Relaxed structures: P21/m MoTe2(001) on I41/amd LuVO4(100)

4 cells of MoTe2(001) on 2 of LuVO4(100), with [1-10] along [010]; the film is strained by +1.8% and −4.5% in the plane and +2.5% along its normal. The learned potential PET-MAD placed the film on the substrate, for up to three pairs of terminations. DFT then relaxed up to 6 Å on each side of the interface, with the rest of the substrate held and the rest of the film rigid, and the same atoms of each slab alone.

The interface (24 Lu, 16 Mo, 96 O, 32 Te and 24 V atoms), relaxed in r2SCAN+rVV10:
192
Lattice="0 6.9453 0 -12.3897 0 0 0 0 48" pbc="T T F"
O -6.549 0.002 7.285
O -0.354 0.002 7.285
O -7.384 3.467 7.286
O -1.189 3.467 7.286
O -8.864 1.289 8.418
O -2.669 1.289 8.418
O -11.266 2.176 8.414
O -5.071 2.176 8.414
O -11.263 4.762 8.413
O -5.068 4.762 8.413
O -8.86 5.65 8.413
O -2.665 5.65 8.413
V -6.215 3.471 8.461
V -0.02 3.471 8.461
V -7.715 6.943 8.463
V -1.52 6.943 8.463
Lu -9.263 3.471 8.62
Lu -3.068 3.471 8.62
Lu -10.863 6.943 8.62
Lu -4.668 6.943 8.62
O -7.255 3.471 9.847
O -1.06 3.471 9.847
O -6.677 6.94 9.849
O -0.482 6.94 9.849
O -9.734 3.472 10.742
O -3.539 3.472 10.742
O -10.394 6.941 10.744
O -4.199 6.941 10.744
Lu -6.213 0.002 12.024
Lu -0.019 0.002 12.024
Lu -7.718 3.473 12.021
Lu -1.523 3.473 12.021
V -9.301 -0.001 12.055
V -3.106 -0.001 12.055
O -8.212 1.303 12.053
O -2.017 1.303 12.053
O -11.914 2.168 12.052
O -5.719 2.168 12.052
V -10.827 3.473 12.053
V -4.633 3.473 12.053
O -11.918 4.775 12.053
O -5.723 4.775 12.053
O -8.216 5.638 12.057
O -2.022 5.638 12.057
O -10.387 0 13.361
O -4.192 0 13.361
O -9.746 3.473 13.361
O -3.551 3.473 13.361
O -6.649 0 14.215
O -0.454 0 14.215
O -7.29 3.473 14.215
O -1.095 3.473 14.215
Lu -10.841 0 15.524
V -7.744 0 15.524
Lu -4.646 0 15.524
V -1.549 0 15.524
O -8.839 1.31 15.524
O -2.644 1.31 15.524
O -11.295 2.163 15.524
O -5.1 2.163 15.524
Lu -9.292 3.473 15.524
V -6.195 3.473 15.524
Lu -3.097 3.473 15.524
V 0 3.473 15.524
O -11.295 4.782 15.524
O -5.1 4.782 15.524
O -8.839 5.636 15.524
O -2.644 5.636 15.524
O -6.649 0 16.834
O -0.454 0 16.834
O -7.29 3.473 16.834
O -1.095 3.473 16.834
O -10.387 0 17.687
O -4.192 0 17.687
O -9.746 3.473 17.687
O -3.551 3.473 17.687
V -9.292 0 18.997
Lu -6.195 0 18.997
V -3.097 0 18.997
Lu 0 0 18.997
O -8.197 1.31 18.997
O -2.002 1.31 18.997
O -11.936 2.163 18.997
O -5.741 2.163 18.997
V -10.841 3.473 18.997
Lu -7.744 3.473 18.997
V -4.646 3.473 18.997
Lu -1.549 3.473 18.997
O -11.936 4.782 18.997
O -5.741 4.782 18.997
O -8.197 5.636 18.997
O -2.002 5.636 18.997
O -10.387 0 20.307
O -4.192 0 20.307
O -9.746 3.473 20.307
O -3.551 3.473 20.307
O -6.649 0 21.16
O -0.454 0 21.16
O -7.29 3.473 21.16
O -1.095 3.473 21.16
O -2.639 5.637 22.45
V -7.744 0.004 22.462
Lu -4.639 0.002 22.476
O -8.833 1.309 22.45
O -2.644 1.302 22.461
O -11.304 2.164 22.452
O -5.105 2.171 22.465
Lu -9.302 3.475 22.474
V -6.197 3.477 22.464
Lu -3.109 3.471 22.476
V -0.003 3.47 22.464
O -11.3 4.775 22.463
O -5.108 4.781 22.45
O -8.837 5.644 22.462
Lu -10.835 6.944 22.472
V -1.551 6.942 22.461
O -6.639 0.014 23.768
O -7.303 3.49 23.77
O -1.111 3.459 23.77
O -0.449 6.933 23.769
O -10.381 0.036 24.615
O -9.766 3.441 24.615
O -3.576 3.512 24.62
O -4.177 6.911 24.622
Lu -12.38 0.001 25.881
Lu -6.185 0.004 25.884
Lu -7.767 3.478 25.885
Lu -1.57 3.475 25.887
V -3.123 0.016 25.987
O -1.955 1.295 25.983
O -5.801 2.182 25.98
V -10.824 3.49 25.976
V -4.634 3.462 25.983
O -11.992 4.769 25.966
O -8.154 5.657 25.967
V -9.322 6.935 25.976
O -8.205 1.307 26.095
O -11.945 2.175 26.106
O -5.758 4.774 26.119
O -2.001 5.647 26.115
O -4.293 0.093 27.167
O -3.47 3.383 27.166
O -9.66 3.571 27.159
O -10.487 6.856 27.161
Te -7.078 0.007 29.512
Te -0.907 3.486 29.526
Te -10.185 1.758 29.566
Te -3.978 5.211 29.565
Te -0.86 0.051 30.078
Te -3.952 1.789 30.117
Te -7.066 3.52 30.075
Te -10.153 5.255 30.107
Mo -8.916 0.368 31.483
Mo -12.038 2.124 31.488
Mo -2.726 3.842 31.504
Mo -5.828 5.59 31.48
Mo -6.226 1.373 31.689
Mo -9.331 3.107 31.718
Mo -0.03 4.849 31.695
Mo -3.128 6.578 31.717
Te -1.898 1.697 33.086
Te -5.003 3.434 33.076
Te -8.09 5.172 33.073
Te -11.19 6.913 33.073
Te -8.06 1.725 33.657
Te -11.171 3.471 33.667
Te -1.86 5.208 33.669
Te -4.977 6.939 33.658
Te -0.377 0.807 36.7
Te -3.475 2.544 36.7
Te -6.572 4.28 36.7
Te -9.67 6.016 36.7
Te -6.588 0.781 37.251
Te -9.685 2.517 37.251
Te -0.393 4.254 37.251
Te -3.49 5.99 37.251
Mo -10.926 0.465 38.668
Mo -1.634 2.202 38.668
Mo -4.731 3.938 38.668
Mo -7.829 5.674 38.668
Mo -4.319 1.184 38.87
Mo -7.416 2.921 38.87
Mo -10.514 4.657 38.87
Mo -1.222 6.393 38.87
Te -8.662 0.864 40.302
Te -11.76 2.6 40.302
Te -2.468 4.337 40.302
Te -5.565 6.073 40.302
Te -2.479 0.844 40.837
Te -5.577 2.58 40.837
Te -8.674 4.316 40.837
Te -11.772 6.053 40.837

The strained slab of P21/m MoTe2(001) alone (16 Mo and 32 Te atoms), relaxed in r2SCAN+rVV10:
48
Lattice="0 6.9453 0 -12.3897 0 0 0 0 25.6" pbc="T T F"
Te -10.287 1.664 7.13
Te -0.992 3.397 7.137
Te -4.089 5.135 7.133
Te -7.189 6.872 7.132
Te -4.061 1.694 7.705
Te -7.16 3.432 7.701
Te -10.257 5.169 7.701
Te -0.962 6.901 7.706
Mo -9.031 0.293 9.085
Mo -12.121 2.023 9.089
Mo -2.833 3.763 9.088
Mo -5.931 5.5 9.085
Mo -6.33 1.282 9.305
Mo -9.428 3.02 9.305
Mo -0.13 4.75 9.31
Mo -3.23 6.489 9.307
Te -1.999 1.611 10.678
Te -5.099 3.35 10.674
Te -8.197 5.087 10.673
Te -11.292 6.819 10.679
Te -8.172 1.64 11.261
Te -11.265 3.373 11.267
Te -1.975 5.111 11.265
Te -5.074 6.847 11.262
Te -0.537 0.575 14.319
Te -3.635 2.312 14.319
Te -6.732 4.048 14.319
Te -9.829 5.784 14.319
Te -6.747 0.549 14.87
Te -9.845 2.285 14.87
Te -0.553 4.022 14.87
Te -3.65 5.758 14.87
Mo -11.086 0.233 16.286
Mo -1.794 1.97 16.286
Mo -4.891 3.706 16.286
Mo -7.988 5.442 16.286
Mo -4.479 0.952 16.488
Mo -7.576 2.688 16.488
Mo -10.674 4.425 16.488
Mo -1.381 6.161 16.488
Te -8.822 0.632 17.92
Te -11.92 2.368 17.92
Te -2.627 4.104 17.92
Te -5.725 5.841 17.92
Te -2.639 0.612 18.456
Te -5.737 2.348 18.456
Te -8.834 4.084 18.456
Te -11.931 5.82 18.456

The strained slab of P21/m MoTe2(001) alone (16 Mo and 32 Te atoms), relaxed in r2SCAN+rVV10:
48
Lattice="0 6.9453 0 -12.3897 0 0 0 0 25.6" pbc="T T F"
Te -9.928 1.718 7.106
Te -0.637 3.456 7.108
Te -3.733 5.193 7.106
Te -6.831 6.928 7.107
Te -3.769 1.681 7.677
Te -6.866 3.416 7.678
Te -9.964 5.152 7.676
Te -0.672 6.889 7.679
Mo -8.092 1.349 9.062
Mo -11.186 3.086 9.063
Mo -1.899 4.824 9.062
Mo -4.993 6.56 9.063
Mo -10.792 0.361 9.275
Mo -1.5 2.098 9.277
Mo -4.599 3.836 9.275
Mo -7.694 5.569 9.276
Te -12.019 5.241 10.65
Te -2.726 0.032 10.652
Te -5.824 1.77 10.65
Te -8.921 3.503 10.652
Te -12.054 1.728 11.236
Te -2.764 3.467 11.235
Te -5.861 5.201 11.236
Te -8.959 6.937 11.235
Te -4.452 0.582 14.298
Te -7.549 2.318 14.298
Te -10.647 4.055 14.298
Te -1.354 5.791 14.298
Te -10.637 0.598 14.851
Te -1.344 2.334 14.851
Te -4.442 4.071 14.851
Te -7.539 5.807 14.851
Mo -6.294 0.919 16.263
Mo -9.391 2.655 16.263
Mo -0.099 4.392 16.263
Mo -3.197 6.128 16.263
Mo -0.505 0.2 16.471
Mo -3.603 1.936 16.471
Mo -6.7 3.673 16.471
Mo -9.797 5.409 16.471
Te -8.554 0.515 17.901
Te -11.651 2.251 17.901
Te -2.359 3.988 17.901
Te -5.456 5.724 17.901
Te -2.347 0.531 18.437
Te -5.444 2.268 18.437
Te -8.541 4.004 18.437
Te -11.639 5.74 18.437
